Relaxed structures from a DFT study of CH2CH(CH)O adsorbed on Ir(111)

They can include metastable forms and reference structures, such as a clean host or a free molecule. Learned potentials proposed many of the starting structures, and made any amorphous part.

A slab (C3H4Ir96O), relaxed in rev-vdW-DF2 with the first 64 atoms held:
104
Lattice="10.9144 0 0 -5.4572 9.4522 0 0 0 27.5" pbc="T T F"
Ir 1.364 0.788 6
Ir 4.093 0.788 6
Ir 6.822 0.788 6
Ir 9.55 0.788 6
Ir 0 3.151 6
Ir 2.729 3.151 6
Ir 5.457 3.151 6
Ir 8.186 3.151 6
Ir -1.364 5.514 6
Ir 1.364 5.514 6
Ir 4.093 5.514 6
Ir 6.822 5.514 6
Ir -2.729 7.877 6
Ir 0 7.877 6
Ir 2.729 7.877 6
Ir 5.457 7.877 6
Ir 0 0 8.228
Ir 2.729 0 8.228
Ir 5.457 0 8.228
Ir 8.186 0 8.228
Ir -1.364 2.363 8.228
Ir 1.364 2.363 8.228
Ir 4.093 2.363 8.228
Ir 6.822 2.363 8.228
Ir -2.729 4.726 8.228
Ir 0 4.726 8.228
Ir 2.729 4.726 8.228
Ir 5.457 4.726 8.228
Ir -4.093 7.089 8.228
Ir -1.364 7.089 8.228
Ir 1.364 7.089 8.228
Ir 4.093 7.089 8.228
Ir 0 1.575 10.456
Ir 2.729 1.575 10.456
Ir 5.457 1.575 10.456
Ir 8.186 1.575 10.456
Ir -1.364 3.938 10.456
Ir 1.364 3.938 10.456
Ir 4.093 3.938 10.456
Ir 6.822 3.938 10.456
Ir -2.729 6.301 10.456
Ir 0 6.301 10.456
Ir 2.729 6.301 10.456
Ir 5.457 6.301 10.456
Ir -4.093 8.665 10.456
Ir -1.364 8.665 10.456
Ir 1.364 8.665 10.456
Ir 4.093 8.665 10.456
Ir 1.364 0.788 12.684
Ir 4.093 0.788 12.684
Ir 6.822 0.788 12.684
Ir 9.55 0.788 12.684
Ir 0 3.151 12.684
Ir 2.729 3.151 12.684
Ir 5.457 3.151 12.684
Ir 8.186 3.151 12.684
Ir -1.364 5.514 12.684
Ir 1.364 5.514 12.684
Ir 4.093 5.514 12.684
Ir 6.822 5.514 12.684
Ir -2.729 7.877 12.684
Ir 0 7.877 12.684
Ir 2.729 7.877 12.684
Ir 5.457 7.877 12.684
Ir 2.738 0.013 14.914
Ir 5.457 0.025 14.931
Ir -1.359 2.361 14.896
Ir 1.388 2.359 14.912
Ir 4.094 2.364 14.947
Ir 6.794 2.35 14.933
Ir 0.017 4.716 14.899
Ir 2.749 4.71 14.909
Ir 5.446 4.711 14.906
Ir 8.177 4.712 14.894
Ir -4.089 7.083 14.9
Ir -1.358 7.098 14.89
Ir 1.367 7.083 14.895
Ir 4.1 7.079 14.895
Ir -5.447 9.451 14.891
Ir 2.731 9.45 14.896
Ir 0 1.562 17.074
Ir 8.226 1.565 17.075
Ir -1.353 3.932 17.075
Ir 1.35 3.943 17.072
Ir 6.867 3.954 17.07
Ir -2.712 6.29 17.078
Ir 0.005 6.291 17.076
Ir 2.735 6.312 17.075
Ir 5.472 6.313 17.077
Ir -4.092 8.642 17.077
Ir -1.356 8.616 17.066
Ir 1.391 8.633 17.074
Ir 4.107 8.658 17.079
Ir 2.703 1.539 17.182
Ir 5.501 1.542 17.16
Ir 4.1 3.967 17.256
O 5.368 1.615 19.131
C 4.119 3.688 19.119
C 2.933 1.555 19.287
H 2.992 0.526 19.677
H 2.062 2.054 19.739
C 4.243 2.29 19.658
H 3.95 4.498 19.847
H 4.383 2.287 20.76

A slab (C3H4Ir96O), relaxed in rev-vdW-DF2 with the first 64 atoms held:
104
Lattice="10.9144 0 0 -5.4572 9.4522 0 0 0 27.5" pbc="T T F"
Ir 1.364 0.788 6
Ir 4.093 0.788 6
Ir 6.822 0.788 6
Ir 9.55 0.788 6
Ir 0 3.151 6
Ir 2.729 3.151 6
Ir 5.457 3.151 6
Ir 8.186 3.151 6
Ir -1.364 5.514 6
Ir 1.364 5.514 6
Ir 4.093 5.514 6
Ir 6.822 5.514 6
Ir -2.729 7.877 6
Ir 0 7.877 6
Ir 2.729 7.877 6
Ir 5.457 7.877 6
Ir 0 0 8.228
Ir 2.729 0 8.228
Ir 5.457 0 8.228
Ir 8.186 0 8.228
Ir -1.364 2.363 8.228
Ir 1.364 2.363 8.228
Ir 4.093 2.363 8.228
Ir 6.822 2.363 8.228
Ir -2.729 4.726 8.228
Ir 0 4.726 8.228
Ir 2.729 4.726 8.228
Ir 5.457 4.726 8.228
Ir -4.093 7.089 8.228
Ir -1.364 7.089 8.228
Ir 1.364 7.089 8.228
Ir 4.093 7.089 8.228
Ir 0 1.575 10.456
Ir 2.729 1.575 10.456
Ir 5.457 1.575 10.456
Ir 8.186 1.575 10.456
Ir -1.364 3.938 10.456
Ir 1.364 3.938 10.456
Ir 4.093 3.938 10.456
Ir 6.822 3.938 10.456
Ir -2.729 6.301 10.456
Ir 0 6.301 10.456
Ir 2.729 6.301 10.456
Ir 5.457 6.301 10.456
Ir -4.093 8.665 10.456
Ir -1.364 8.665 10.456
Ir 1.364 8.665 10.456
Ir 4.093 8.665 10.456
Ir 1.364 0.788 12.684
Ir 4.093 0.788 12.684
Ir 6.822 0.788 12.684
Ir 9.55 0.788 12.684
Ir 0 3.151 12.684
Ir 2.729 3.151 12.684
Ir 5.457 3.151 12.684
Ir 8.186 3.151 12.684
Ir -1.364 5.514 12.684
Ir 1.364 5.514 12.684
Ir 4.093 5.514 12.684
Ir 6.822 5.514 12.684
Ir -2.729 7.877 12.684
Ir 0 7.877 12.684
Ir 2.729 7.877 12.684
Ir 5.457 7.877 12.684
Ir 0.003 0.002 14.884
Ir 5.457 0.014 14.895
Ir 8.183 0.007 14.896
Ir -1.362 2.364 14.901
Ir 1.383 2.362 14.926
Ir 4.088 2.359 14.935
Ir 6.802 2.353 14.911
Ir -2.725 4.718 14.899
Ir 0.041 4.708 14.948
Ir 2.731 4.726 14.885
Ir 5.431 4.698 14.938
Ir -4.084 7.083 14.885
Ir -1.353 7.09 14.89
Ir 1.367 7.097 14.901
Ir 4.099 7.087 14.888
Ir -2.718 9.448 14.891
Ir 2.667 1.474 17.108
Ir -0.034 1.559 17.069
Ir 8.198 1.571 17.093
Ir -1.334 3.934 17.086
Ir 1.401 3.937 17.149
Ir 6.891 3.962 17.061
Ir -2.703 6.306 17.077
Ir 0.009 6.311 17.082
Ir 5.485 6.333 17.071
Ir 2.74 6.358 17.053
Ir -4.095 8.63 17.064
Ir -1.341 8.641 17.065
Ir 1.357 8.697 17.083
Ir 4.102 8.669 17.078
Ir 5.447 1.579 17.225
Ir 4.162 4.034 17.254
C 4.858 2.779 18.792
O 2.833 3.962 18.86
C 2.679 1.554 19.214
H 5.678 3.143 19.43
C 3.489 2.78 19.491
H 3.159 0.657 19.634
H 1.661 1.644 19.622
H 3.555 3.031 20.568

A slab (C3H4Ir96O), relaxed in rev-vdW-DF2 with the first 64 atoms held:
104
Lattice="10.9144 0 0 -5.4572 9.4522 0 0 0 27.5" pbc="T T F"
Ir 1.364 0.788 6
Ir 4.093 0.788 6
Ir 6.822 0.788 6
Ir 9.55 0.788 6
Ir 0 3.151 6
Ir 2.729 3.151 6
Ir 5.457 3.151 6
Ir 8.186 3.151 6
Ir -1.364 5.514 6
Ir 1.364 5.514 6
Ir 4.093 5.514 6
Ir 6.822 5.514 6
Ir -2.729 7.877 6
Ir 0 7.877 6
Ir 2.729 7.877 6
Ir 5.457 7.877 6
Ir 0 0 8.228
Ir 2.729 0 8.228
Ir 5.457 0 8.228
Ir 8.186 0 8.228
Ir -1.364 2.363 8.228
Ir 1.364 2.363 8.228
Ir 4.093 2.363 8.228
Ir 6.822 2.363 8.228
Ir -2.729 4.726 8.228
Ir 0 4.726 8.228
Ir 2.729 4.726 8.228
Ir 5.457 4.726 8.228
Ir -4.093 7.089 8.228
Ir -1.364 7.089 8.228
Ir 1.364 7.089 8.228
Ir 4.093 7.089 8.228
Ir 0 1.575 10.456
Ir 2.729 1.575 10.456
Ir 5.457 1.575 10.456
Ir 8.186 1.575 10.456
Ir -1.364 3.938 10.456
Ir 1.364 3.938 10.456
Ir 4.093 3.938 10.456
Ir 6.822 3.938 10.456
Ir -2.729 6.301 10.456
Ir 0 6.301 10.456
Ir 2.729 6.301 10.456
Ir 5.457 6.301 10.456
Ir -4.093 8.665 10.456
Ir -1.364 8.665 10.456
Ir 1.364 8.665 10.456
Ir 4.093 8.665 10.456
Ir 1.364 0.788 12.684
Ir 4.093 0.788 12.684
Ir 6.822 0.788 12.684
Ir 9.55 0.788 12.684
Ir 0 3.151 12.684
Ir 2.729 3.151 12.684
Ir 5.457 3.151 12.684
Ir 8.186 3.151 12.684
Ir -1.364 5.514 12.684
Ir 1.364 5.514 12.684
Ir 4.093 5.514 12.684
Ir 6.822 5.514 12.684
Ir -2.729 7.877 12.684
Ir 0 7.877 12.684
Ir 2.729 7.877 12.684
Ir 5.457 7.877 12.684
Ir 0.01 0.023 14.911
Ir 2.731 0.001 14.891
Ir 8.204 0.014 14.906
Ir 1.358 2.347 14.904
Ir -1.356 2.357 14.938
Ir 4.099 2.355 14.909
Ir 6.833 2.362 14.892
Ir -2.705 4.707 14.93
Ir -0.011 4.698 14.938
Ir 2.724 4.71 14.899
Ir 5.475 4.718 14.894
Ir -4.088 7.09 14.898
Ir -1.355 7.084 14.891
Ir 1.374 7.085 14.895
Ir 4.102 7.098 14.893
Ir 0.014 9.449 14.892
Ir 2.767 1.553 17.075
Ir 5.494 1.557 17.077
Ir 1.427 3.938 17.065
Ir 4.117 3.932 17.082
Ir 6.811 3.929 17.072
Ir -1.359 3.991 17.148
Ir -2.723 6.327 17.072
Ir 0.028 6.32 17.074
Ir 2.751 6.291 17.077
Ir 5.473 6.281 17.075
Ir -4.062 8.646 17.083
Ir 1.369 8.643 17.081
Ir 4.119 8.608 17.056
Ir -1.343 8.657 17.079
Ir 8.17 1.558 17.174
Ir 0.058 1.535 17.343
C 9.353 1.39 18.787
O -1.389 3.821 19.12
C 0.449 2.263 19.321
H 9.329 0.459 19.382
H 1.092 3.162 19.4
C -1.024 2.566 19.616
H 0.87 1.447 19.924
H -1.307 2.54 20.687

A slab (C3H4Ir96O), relaxed in rev-vdW-DF2 with the first 64 atoms held:
104
Lattice="10.9144 0 0 -5.4572 9.4522 0 0 0 27.5" pbc="T T F"
Ir 1.364 0.788 6
Ir 4.093 0.788 6
Ir 6.822 0.788 6
Ir 9.55 0.788 6
Ir 0 3.151 6
Ir 2.729 3.151 6
Ir 5.457 3.151 6
Ir 8.186 3.151 6
Ir -1.364 5.514 6
Ir 1.364 5.514 6
Ir 4.093 5.514 6
Ir 6.822 5.514 6
Ir -2.729 7.877 6
Ir 0 7.877 6
Ir 2.729 7.877 6
Ir 5.457 7.877 6
Ir 0 0 8.228
Ir 2.729 0 8.228
Ir 5.457 0 8.228
Ir 8.186 0 8.228
Ir -1.364 2.363 8.228
Ir 1.364 2.363 8.228
Ir 4.093 2.363 8.228
Ir 6.822 2.363 8.228
Ir -2.729 4.726 8.228
Ir 0 4.726 8.228
Ir 2.729 4.726 8.228
Ir 5.457 4.726 8.228
Ir -4.093 7.089 8.228
Ir -1.364 7.089 8.228
Ir 1.364 7.089 8.228
Ir 4.093 7.089 8.228
Ir 0 1.575 10.456
Ir 2.729 1.575 10.456
Ir 5.457 1.575 10.456
Ir 8.186 1.575 10.456
Ir -1.364 3.938 10.456
Ir 1.364 3.938 10.456
Ir 4.093 3.938 10.456
Ir 6.822 3.938 10.456
Ir -2.729 6.301 10.456
Ir 0 6.301 10.456
Ir 2.729 6.301 10.456
Ir 5.457 6.301 10.456
Ir -4.093 8.665 10.456
Ir -1.364 8.665 10.456
Ir 1.364 8.665 10.456
Ir 4.093 8.665 10.456
Ir 1.364 0.788 12.684
Ir 4.093 0.788 12.684
Ir 6.822 0.788 12.684
Ir 9.55 0.788 12.684
Ir 0 3.151 12.684
Ir 2.729 3.151 12.684
Ir 5.457 3.151 12.684
Ir 8.186 3.151 12.684
Ir -1.364 5.514 12.684
Ir 1.364 5.514 12.684
Ir 4.093 5.514 12.684
Ir 6.822 5.514 12.684
Ir -2.729 7.877 12.684
Ir 0 7.877 12.684
Ir 2.729 7.877 12.684
Ir 5.457 7.877 12.684
Ir 1.351 2.359 14.898
Ir 4.086 2.355 14.888
Ir 6.827 2.357 14.895
Ir 9.55 2.361 14.907
Ir -2.715 4.731 14.9
Ir 0.007 4.742 14.909
Ir 2.726 4.723 14.897
Ir 5.462 4.727 14.895
Ir -4.094 7.092 14.9
Ir -1.344 7.084 14.905
Ir 1.378 7.081 14.933
Ir 4.085 7.093 14.948
Ir -2.74 9.445 14.893
Ir -0.002 9.44 14.89
Ir 2.74 9.442 14.918
Ir 5.434 9.436 14.914
Ir -0.012 1.562 17.083
Ir 2.715 1.572 17.076
Ir 5.451 1.587 17.071
Ir 8.184 1.599 17.079
Ir 1.358 3.904 17.076
Ir 4.119 3.888 17.06
Ir 6.84 3.936 17.077
Ir -1.341 3.968 17.087
Ir 2.81 6.205 17.082
Ir -2.695 6.297 17.092
Ir 5.526 6.284 17.075
Ir -4.112 8.658 17.084
Ir -1.422 8.688 17.056
Ir 1.303 8.723 17.106
Ir 4.037 8.655 17.243
Ir 0.058 6.343 17.277
C 0.936 7.626 18.782
O 2.809 6.11 19.048
C 3.362 8.426 19.28
C 2.279 7.332 19.501
H 0.154 7.993 19.465
H 3.022 9.399 19.663
H 4.273 8.119 19.82
H 2.097 7.222 20.593
